Relaxed surfaces of Pd3Te2 (R32)

Miller indices refer to the conventional cell with roughly a = 6.7 Å, c = 8.2 Å. A slab's termination, or an adsorbate's site, needn't be the most stable one. Unless it was free, the lattice is the bulk crystal's, which may come from another functional.

A (10-11) slab (6 Pd and 4 Te atoms), relaxed in RPBE:
10
Lattice="4.8447 0 0 0.0985 4.8437 0 0 0 21.6252" pbc="T T F"
Te 3.651 1.189 7.093
Pd 1.226 2.295 7.37
Pd 3.717 3.604 8.372
Pd 2.594 1.196 9.629
Te 1.323 3.669 9.639
Te 3.892 1.047 11.987
Pd 1.445 2.368 11.996
Pd 3.876 3.442 13.254
Pd 2.517 0.978 14.255
Te 1.46 3.425 14.533

A (10-11) slab with H added as an adsorbate (1 H, 12 Pd and 8 Te atoms), relaxed in RPBE with the first 10 atoms held:
21
Lattice="-4.7462 4.8437 0 -4.9432 -4.8437 0 0 0 21.6252" pbc="T T F"
Te -6.038 1.189 5.843
Te -1.194 1.189 5.843
Pd -3.717 -2.548 6.12
Pd -3.619 2.295 6.12
Pd -6.071 -1.24 7.122
Pd -5.972 3.604 7.122
Te -8.465 -1.175 8.389
Te -3.62 -1.175 8.389
Pd -7.095 1.196 8.379
Pd -2.25 1.196 8.379
Te -5.886 -3.807 10.692
Te -5.797 1.05 10.744
Pd -3.474 -2.489 10.751
Pd -3.395 2.341 10.776
Pd -5.913 -1.441 11.968
Pd -5.763 3.398 12.175
Pd -7.168 0.918 13.022
Pd -2.267 0.879 13.04
Te -3.567 -1.521 13.305
H -1.018 -0.228 13.426
Te -3.295 3.325 13.352

A (10-11) slab with H added as an adsorbate (1 H, 12 Pd and 8 Te atoms), relaxed in RPBE with the first 10 atoms held:
21
Lattice="-4.7462 4.8437 0 -4.9432 -4.8437 0 0 0 21.6252" pbc="T T F"
Te -6.038 1.189 5.843
Te -1.194 1.189 5.843
Pd -3.717 -2.548 6.12
Pd -3.619 2.295 6.12
Pd -6.071 -1.24 7.122
Pd -5.972 3.604 7.122
Te -8.465 -1.175 8.389
Te -3.62 -1.175 8.389
Pd -7.095 1.196 8.379
Pd -2.25 1.196 8.379
Te -5.91 -3.789 10.74
Pd -3.508 -2.454 10.754
Te -5.834 1.033 10.753
Pd -3.406 2.336 10.765
Pd -5.944 -1.382 12.016
Pd -5.805 3.421 12.011
Pd -2.219 0.976 13.055
Pd -7.307 0.973 13.153
Te -3.484 -1.368 13.253
Te -3.407 3.364 13.311
H -8.024 1.019 14.563
